Relaxed structures: amorphous Ti50Bi40Ba10 oxide

A learned potential made each cell by melting and quenching, and DFT then relaxed it at 0 K.

A cell of the glass, with its volume free (Ba4Bi14O61Ti18), relaxed in r2SCAN+rVV10:
97
Lattice="11.2364 0 0 0 11.2364 0 0 0 11.2364" pbc="T T T"
O 3.853 8.031 0.112
O 7.125 3.584 0.183
Bi 10.869 1.718 0.404
O 2.09 2.262 0.356
O 4.61 5.161 0.414
O 2.114 5.805 0.722
Ti 8.279 5.235 0.812
Ti 0.23 6.071 0.924
O 6.356 0.922 1.006
Bi 4.169 0.768 1.054
O 6.081 9.278 1.131
O 0.476 7.92 1.176
Ti 7.416 10.54 1.17
O 8.823 0.964 1.494
O 9.692 6.185 1.473
Ti 7.56 2.444 1.6
O 2.33 9.634 1.64
O 7.064 6.147 1.712
Ti 4.271 8.986 1.736
O 9.063 3.614 1.752
O 0.41 4.391 2.001
Bi 2.557 3.997 2.12
O 11.195 1.218 2.486
O 4.153 2.206 2.671
O 8.299 10.039 2.65
O 4.455 10.578 2.714
O 4.287 7.712 2.943
Ti 1.198 8.852 2.945
Bi 5.363 5.754 3.04
Ti 9.788 11.218 2.967
O 6.74 2.903 3.084
O 10.873 9.713 3.153
Ba 8.723 7.616 3.45
Bi 10.484 3.467 3.569
O 1.145 7.182 3.757
Bi 2.082 0.768 3.964
O 1.614 2.998 4.065
Ti 5.337 2.051 4.194
O 3.098 5.153 4.265
O 9.943 5.405 4.304
O 2.021 9.715 4.433
O 9.409 0.721 4.514
O 6.387 6.748 4.48
O 6.387 0.688 4.71
Ti 1.986 6.359 5.149
Ba 5.136 9.4 5.123
O 3.784 1.358 5.152
O 5.17 3.579 5.247
O 7.763 9.636 5.728
Bi 3.065 3.489 5.801
O 8.677 6.998 6.028
Bi 8.002 0.523 6.127
O 1.22 0.691 6.054
O 0.726 5.408 6.056
Ti 9.966 5.706 6.114
O 2.557 7.782 6.152
O 10.515 8.882 6.154
Bi 1.257 9.598 6.536
Ba 6.541 5.484 6.646
O 9.008 4.328 6.726
Ti 8.876 8.721 6.861
O 3.299 5.571 6.99
O 5.3 7.73 7.141
O 10.23 1.896 7.243
Ti 3.721 7.263 7.732
O 5.599 0.094 7.758
Ti 0.618 1.229 7.754
O 10.512 6.363 7.965
O 3.371 9.32 8.052
O 8.803 10.299 8.077
O 7.225 2.691 8.3
O 8.319 7.747 8.448
O 2.698 1.04 8.534
Bi 1.212 5.279 8.524
O 0.176 10.933 8.543
Bi 9.275 3.196 8.615
Ti 3.992 10.915 8.574
O 0.865 2.657 9.081
O 4.697 6.425 9.275
O 2.207 7.027 9.272
Bi 6.587 0.998 9.504
Ti 9.64 6.993 9.45
O 3.047 4.226 9.615
Ti 9.691 10.601 9.644
O 9.28 1.171 9.844
Ti 2.603 2.498 9.84
Ba 6.256 8.399 9.862
O 10.423 8.635 9.908
Bi 5.514 4.247 9.983
O 4.69 2.198 10.129
O 4.64 10.673 10.213
O 8.302 5.905 10.314
O 11.086 5.786 10.42
Ti 3.451 6.391 10.753
Bi 1.19 9.183 10.825
O 8.175 10.136 10.807
O 11.062 10.867 11.225

A cell of the glass, with its volume free (Ba3Bi16O65Ti19), relaxed in r2SCAN+rVV10:
103
Lattice="11.3769 0 0 0 11.3769 0 0 0 11.3769" pbc="T T T"
Ti 4.992 11.193 0.148
O 3.033 0.381 0.204
O 10.175 6.182 0.157
O 3.188 5.787 0.278
O 5.878 3.875 0.44
O 0.52 4 0.787
O 5.042 9.404 0.791
O 3.154 3.239 0.916
O 8.325 8.595 0.881
Ba 10.295 10.845 0.96
Ti 6.381 5.639 1.1
O 1.487 9.996 1.223
O 6.796 10.968 1.265
Ti 1.943 4.865 1.424
O 4.954 1.239 1.533
Bi 3.668 7.943 1.601
O 1.089 6.713 1.673
Ti 6.795 9.069 1.688
Ti 4.838 3.138 1.801
O 7.956 5.276 1.892
O 5.93 7.355 1.875
O 4.904 5.067 2.321
Bi 2.435 0.157 2.382
Ba 9.543 2.82 2.471
Bi 9.607 6.523 2.497
Ti 6.543 0.696 2.78
O 6.738 2.575 2.796
O 0.138 1 2.96
O 3.419 9.664 3.038
O 2.328 4.694 3.17
O 10.098 9.448 3.204
O 8.272 0.411 3.353
O 10.679 4.891 3.396
O 7.16 9.362 3.452
O 4.459 3.096 3.772
Ti 3.954 5.006 3.965
Ba 1.021 8.438 3.975
O 5.358 0.307 4.133
O 3.787 6.865 4.221
Ti 8.902 10.146 4.232
Ti 6.538 3.36 4.598
O 8.727 6.235 4.593
Ti 0.196 0.732 4.736
O 1.674 11.059 4.817
O 8.297 3.373 4.922
O 5.919 5.051 4.879
Bi 4.809 9.7 4.903
Bi 6.856 7.044 5.207
O 9.967 0.024 5.317
Bi 10.233 4.948 5.47
Bi 3.934 1.673 5.633
O 0.33 2.358 5.618
O 8.743 8.879 5.614
O 0.119 6.687 5.701
O 3.264 4.894 5.852
O 5.965 2.319 6.013
O 2.876 8.643 6.005
Ti 3.441 6.871 6.139
O 0.394 9.384 6.522
O 3.9 10.987 6.503
O 6.343 9.352 6.56
Bi 8.536 1.557 6.656
O 5.028 6.984 6.807
Ti 2.041 10.234 6.882
Ti 8.02 8.977 7.274
O 1.231 0.5 7.4
O 2.807 2.654 7.441
O 7.615 6.957 7.39
Ti 0.701 2.275 7.483
O 0.72 4.255 7.502
Ti 2.49 4.511 7.525
O 8.372 10.876 7.532
Bi 0.241 7.579 7.632
O 2.478 6.496 7.779
O 10.322 1.81 7.962
O 9.65 8.635 8.319
Bi 4.763 9.077 8.45
O 7.497 1.615 8.553
O 2.072 9.557 8.564
Bi 10.692 10.84 8.566
Bi 6.389 5.67 8.695
O 8.149 4.449 9.061
O 6.898 9.364 9.14
O 3.318 4.566 9.273
Ti 7.488 11.176 9.259
O 1.064 2.582 9.616
O 4.552 7.209 9.588
Ti 2.972 6.37 9.934
O 1.003 6.148 10.007
O 3.996 10.347 10.053
O 9.004 11.089 10.141
Bi 3.075 2.457 10.191
O 6.057 0.533 10.281
Bi 10.888 4.09 10.272
O 0.687 11.123 10.255
Bi 7.591 2.841 10.359
Bi 8.879 7.623 10.407
Ti 2.139 10.166 10.674
O 6.838 6.255 10.78
O 2.291 8.178 10.922
O 10.821 8.651 10.901
O 9.542 2.667 11.232
Ti 0.532 7.282 11.369

A cell of the glass, with its volume free (Ba4Bi14O61Ti18), relaxed in r2SCAN+rVV10:
97
Lattice="11.2251 0 0 0 11.2251 0 0 0 11.2251" pbc="T T T"
O 1.941 8.516 0.295
O 7.2 0.347 0.571
O 4.461 0.954 0.582
O 6.317 4.121 0.77
O 10.432 7.63 0.811
Ti 0.55 3.331 0.91
Bi 3.97 7.829 0.881
Bi 3.998 3.134 0.962
O 10.933 4.994 1.152
Bi 11.12 0.023 1.306
Ti 8.602 7.296 1.257
O 8.025 9.02 1.313
O 10.536 2.178 1.359
Ti 5.45 10.954 1.414
O 6.584 6.784 1.515
O 4.136 5.485 1.828
Ti 0.828 7.961 1.752
O 4.37 9.619 2.092
Ti 5.975 5.292 2.236
Ba 8.079 2.178 2.271
O 1.74 3.555 2.372
O 2.652 7.607 2.581
O 0.572 9.472 2.58
O 9.636 11.183 2.802
O 8.932 6.958 2.978
O 6.226 0.265 3.056
O 5.449 2.937 3.067
O 0.868 0.889 3.204
O 0.533 6.664 3.313
O 7.408 4.587 3.38
Bi 10.218 5.236 3.404
O 3.558 1.023 3.462
Bi 2.682 5.845 3.75
Ba 8.036 9.365 4
Ti 5.133 1.331 4.212
O 5.154 5.532 4.215
Ba 2.743 9.829 4.183
Bi 1.997 2.413 4.258
Ti 10.72 0.336 4.381
Ti 6.219 3.843 4.572
O 9.635 1.648 4.961
O 7.105 2.216 4.952
O 0.562 4.313 4.997
O 10.408 9.956 5.163
O 3.291 7.389 5.336
O 4.584 2.813 5.411
O 4.92 11.105 5.588
O 1.004 0.698 5.681
O 9.37 5.177 5.962
Bi 5.191 6.736 6.02
O 7.647 10.95 6.139
Ti 8.284 1.461 6.238
O 8.786 8.036 6.263
O 6.466 4.591 6.365
Ti 11.052 4.571 6.63
Bi 10.865 8.59 6.693
Ti 5.97 10.948 7.013
O 8.62 2.945 7.344
Ti 8.208 4.786 7.377
O 0.779 5.879 7.372
O 6.335 8.988 7.437
Ti 0.801 0.987 7.496
O 6.409 1.512 7.516
O 0.243 2.895 7.451
O 4.042 5.611 7.481
O 9.679 0.869 7.622
Bi 5.021 3.377 7.564
Ti 7.98 8.185 7.899
O 0.45 10.349 8.001
O 2.411 1.313 8.115
O 7.588 6.422 8.149
Bi 2.543 6.932 8.354
O 9.72 4.679 8.514
O 9.649 8.968 8.468
O 4.888 10.715 8.604
Ti 9.978 2.673 8.878
O 6.843 3.966 8.89
Ti 9.966 10.867 8.995
O 7.826 10.971 9.214
Bi 2.174 3.578 9.271
Ti 5.601 9.15 9.325
O 4.343 7.905 9.425
O 11.17 1.078 9.474
Bi 6.794 1.634 9.811
O 7.376 8.482 9.81
O 2.084 5.706 9.989
O 8.762 2.314 10.131
O 4.272 3.587 10.057
Ba 2.688 11.017 10.141
O 0.008 3.687 10.185
Bi 6.49 5.542 10.294
Bi 10.633 5.842 10.331
O 9.697 10.43 10.858
Ti 7.866 10.037 10.975
O 8.518 5.918 11.078
O 5.62 9.763 11.071
O 2.014 2.484 11.154

A cell of the glass, with its volume free (Ba4Bi14O61Ti18), relaxed in r2SCAN+rVV10:
97
Lattice="11.2162 0 0 0 11.2162 0 0 0 11.2162" pbc="T T T"
O 5.285 0.499 0.269
O 5.725 5.733 0.316
O 3.644 3.361 0.401
O 0.928 3.676 0.494
Bi 8.859 6.858 0.671
O 9.858 1.672 0.861
O 8.328 4.118 0.929
Bi 0.432 10.014 0.92
Ti 2.26 2.299 1.093
O 9.983 8.615 1.287
O 7.831 10.819 1.264
Bi 3.01 7.942 1.363
O 2.04 6.066 1.654
O 7.468 8.1 1.851
O 6.047 2.303 2.025
O 0.948 1.288 2.115
O 9.972 5.775 2.093
Ti 5.112 0.608 2.153
O 5.204 9.88 2.242
O 3.491 1.242 2.32
Ti 0.853 4.815 2.438
Ti 8.7 9.643 2.435
Ba 4.489 4.751 2.585
Ti 8.965 4.255 2.681
Ti 10.523 1.456 2.842
O 10.679 3.475 2.791
O 2.148 3.65 2.783
O 10.108 10.809 2.775
O 1.687 8.636 2.949
O 4.885 7.241 3.052
O 7.078 4.369 3.244
Ti 6.064 8.597 3.262
O 8.672 2.225 3.431
Ti 6.901 2.357 3.71
O 7.758 9.57 3.927
O 5.854 0.761 3.995
O 0.644 5.699 4.122
Ti 1.395 7.537 4.393
O 11.07 1.346 4.612
O 9.06 4.98 4.614
O 10.555 7.803 4.604
Bi 2.028 1.981 4.706
O 2.98 6.72 4.805
O 6.864 6.996 4.776
O 5.278 8.961 4.945
Ti 7.017 5.225 5.026
O 5.137 5.197 5.234
Ti 10.248 6.204 5.303
Ti 4.74 7.091 5.251
O 6.73 3.06 5.352
O 2.152 11.169 5.393
Bi 0.244 10.284 5.574
Bi 4.626 11.19 5.709
O 1.417 8.483 5.995
O 4.019 2.037 6.165
Ba 9.534 2.727 6.32
O 1.108 2.789 6.539
Ba 7.63 8.982 6.503
O 0.173 5.529 6.728
O 7.37 5.087 6.867
O 9.267 6.782 6.879
Bi 2.173 4.83 6.967
O 4.577 7.421 7.038
Bi 5.525 3.406 7.221
O 6.174 11.11 7.216
O 8.807 0.348 7.381
O 0.341 10.919 7.647
O 7.429 2.516 7.756
Bi 10.995 7.236 8.242
O 9.663 9.078 8.222
Ti 7.152 0.884 8.397
Bi 1.491 1.595 8.351
Ti 8.09 5.931 8.38
Bi 3.181 8.333 8.395
O 2.092 6.422 8.496
Ti 9.911 10.768 8.609
O 1.761 3.78 8.855
O 7.009 7.276 8.948
O 10.719 1.854 9.024
O 5.313 1.776 9.074
O 4.458 4.848 9.151
O 9.717 5.951 9.42
O 4.115 10.424 9.388
O 7.17 4.786 9.478
O 7.913 10.797 9.637
Ti 5.597 6.106 9.81
O 4.343 7.533 10.003
Ti 4.142 0.786 10.119
O 8.016 1.97 10.292
Bi 2.622 4.969 10.419
O 10.288 10.721 10.537
Bi 10.174 3.281 10.639
O 2.365 1.164 10.8
Ba 6.146 9.306 10.877
Bi 6.483 3.338 11.11
O 1.571 8.537 11.063
Ti 8.742 0.472 11.169

A cell of the glass, with its volume free (Ba3Bi16O65Ti19), relaxed in r2SCAN+rVV10:
103
Lattice="11.3949 0 0 0 11.3949 0 0 0 11.3949" pbc="T T T"
O 0.679 3.27 0.202
O 9.559 1.827 0.338
O 6.528 3.182 0.434
O 10.188 8.139 0.423
O 8.129 6.166 0.471
O 2.48 1.25 0.583
Bi 3.383 6.193 0.615
Ti 8.395 7.95 0.665
Bi 10.157 4.157 0.8
O 5.53 5.5 1.024
O 6.415 8.33 1.112
O 1.15 7.09 1.187
Bi 4.894 9.858 1.207
Ti 2.353 3.023 1.251
O 0.137 11.343 1.259
Ti 10.02 0.894 1.766
Ti 5.805 2.904 2.113
O 2.257 4.882 2.085
Bi 0.579 9.073 2.074
O 4.012 2.875 2.282
O 8.598 11.31 2.269
O 6.138 1.122 2.393
O 2.688 9.645 2.484
O 10.802 5.353 2.573
O 3.925 6.97 2.621
O 8.523 7.969 2.644
Bi 6.129 6.879 2.729
O 1.482 2.464 2.836
O 10.221 2.323 2.907
Ti 1.003 5.979 2.901
O 6.417 3.929 3.433
O 5.164 8.922 3.542
Ti 7.358 0.37 3.613
Ba 3.279 0.552 3.715
O 1.413 7.711 3.779
Ti 3.193 8.307 3.961
Ti 0.296 2.147 4.14
O 10.405 9.456 4.159
Ti 8.877 8.443 4.346
O 0.524 0.379 4.356
O 8.053 1.71 4.533
Bi 8.618 3.809 4.589
Ba 3.904 4.509 4.564
O 7.816 10.1 4.561
O 1.26 5.28 4.702
O 5.749 11.371 4.747
Ti 6.059 9.53 5.03
O 7.039 7.813 5.177
O 10.692 3.354 5.3
O 9.649 7.019 5.287
O 3.686 7.065 5.324
O 3.142 9.691 5.275
O 1.709 2.695 5.463
Bi 0.232 10.148 5.767
Ti 0.709 4.366 6.127
O 4.342 2.559 6.475
O 5.778 5.065 6.516
O 8.163 3.604 6.632
O 2.56 0.381 6.711
O 5.365 9.388 6.74
Ba 6.865 1.253 6.914
O 10.688 0.237 6.992
Ti 2.704 2.189 6.971
O 9.812 9.026 7.002
O 2.375 4.592 7.132
O 11.152 5.657 7.145
Bi 2.491 6.945 7.132
Ti 9.967 7.133 7.083
Ti 3.678 10.313 7.056
Bi 6.335 6.979 7.17
O 8.486 6.365 7.763
O 0.269 2.988 7.907
O 2.76 9.156 8.124
O 4.216 6.636 8.212
Ti 10.856 1.405 8.315
Bi 4.812 4.341 8.3
Bi 9.309 4.277 8.286
O 4.756 11.293 8.309
O 7.724 10.647 8.44
O 9.165 1.908 8.695
O 2.725 2.341 8.861
O 6.025 2.477 9.064
O 10.63 7.741 9.072
Bi 9.63 9.766 9.078
Bi 6.172 9.563 9.322
O 6.226 5.532 9.569
Bi 1.535 4.08 9.686
O 0.273 0.689 9.798
O 1.812 7.196 9.885
Bi 4.308 1.21 10.046
Ti 2.537 8.96 10.053
O 2.836 10.853 10.206
O 8.335 3.922 10.318
O 8.072 8.818 10.396
Bi 7.703 1.8 10.452
O 10.978 5.51 10.642
Ti 0.055 7.251 10.669
O 5.843 10.951 10.91
O 1.018 9.445 11.042
Ti 1.29 0.055 11.145
O 3.217 3.929 11.145
Ti 6.859 4.997 11.119
O 3.918 8.54 11.172

A cell of the glass, with its volume free (Ba4Bi14O61Ti18), relaxed in r2SCAN+rVV10:
97
Lattice="11.15 0 0 0 11.15 0 0 0 11.15" pbc="T T T"
O 5.253 8.976 0.05
O 11.046 6.708 0.108
O 7.489 10.769 0.195
O 9.976 1.421 0.642
O 4.599 6.269 0.631
Bi 5.939 1.152 0.748
Ti 3.582 4.505 0.762
O 10.894 9.496 0.812
Bi 9.167 3.392 0.949
O 0.151 4.158 0.924
O 2.442 8.371 0.944
O 2.231 11.102 1.029
O 5.24 3.866 1.437
Ti 1.326 9.697 1.725
Ba 1.335 2.166 2.031
O 7.791 5.227 2.122
Ba 9.682 7.126 2.137
Bi 8.985 11.001 2.213
O 7.215 1.211 2.473
O 2.973 4.367 2.473
O 7.963 9.016 2.612
Ba 4.44 7.952 2.674
O 0.134 11.053 2.832
O 9.689 2.56 3.011
O 4.649 1.967 3.186
Ti 4.693 3.803 3.283
O 1.968 9.187 3.524
O 5.412 5.652 3.675
Ti 7.217 5.277 3.775
O 0.493 4.269 3.886
O 2.473 6.611 3.947
O 7.865 7.019 4.317
O 6.396 3.541 4.373
O 10.808 7.984 4.401
Ti 7.609 9.007 4.362
O 5.881 9.491 4.363
O 1.805 1.443 4.501
Bi 6.261 1.37 4.485
Ti 10.128 3.373 4.489
Ti 1.975 4.981 4.627
O 8.895 4.702 4.745
O 8.614 10.611 4.665
Ti 1.39 7.959 4.779
Bi 0.188 0.013 4.917
O 3.466 3.861 4.973
O 10.245 1.886 5.606
O 4.31 1.339 5.867
Ti 2.659 2.15 5.897
O 1.151 6.174 5.921
Bi 9.412 6.653 5.892
Bi 4.516 9.436 6.21
O 1.411 3.582 6.428
O 8.142 8.598 6.354
O 1.757 9.007 6.352
Ba 5.385 4.681 6.853
O 6.079 10.756 6.865
O 1.56 0.896 7.006
O 7.59 5.977 7.01
O 5.463 7.753 7.066
Bi 8.325 10.633 7.061
O 6.463 2.182 7.314
O 10.201 4.597 7.292
Ti 1.241 5.352 7.619
Ti 4.976 0.997 7.727
Ti 1.397 10.228 7.691
O 10.729 10.297 7.713
Bi 11.132 2.411 7.755
Ti 7.075 7.603 7.942
O 3.68 10.703 7.922
O 3.03 5.281 7.964
O 3.596 2.469 8.097
Ti 8.931 5.112 8.502
O 9.032 6.955 8.629
O 0.608 6.549 8.771
O 7.543 9.338 8.805
O 8.832 1.469 8.879
O 7.369 4.146 8.869
Ti 7.211 2.283 9.05
O 1.142 3.928 9.056
Ti 3.141 3.83 9.254
O 5.727 1.086 9.442
O 1.725 9.693 9.419
O 6.337 7.072 9.528
O 0.781 1.162 9.736
O 4.786 4.409 9.838
Bi 10.439 8.106 9.841
O 9.768 4.568 10.024
Bi 10.116 0.111 10.177
Bi 2.743 0.402 10.152
Bi 3.582 7.685 10.428
Ti 0.49 5.113 10.614
Ti 7.038 9.084 10.619
O 2.386 5.461 10.749
Bi 6.415 5.3 10.927
O 7.193 2.603 10.985
O 2.977 2.933 11.017
O 8.424 8.08 11.134
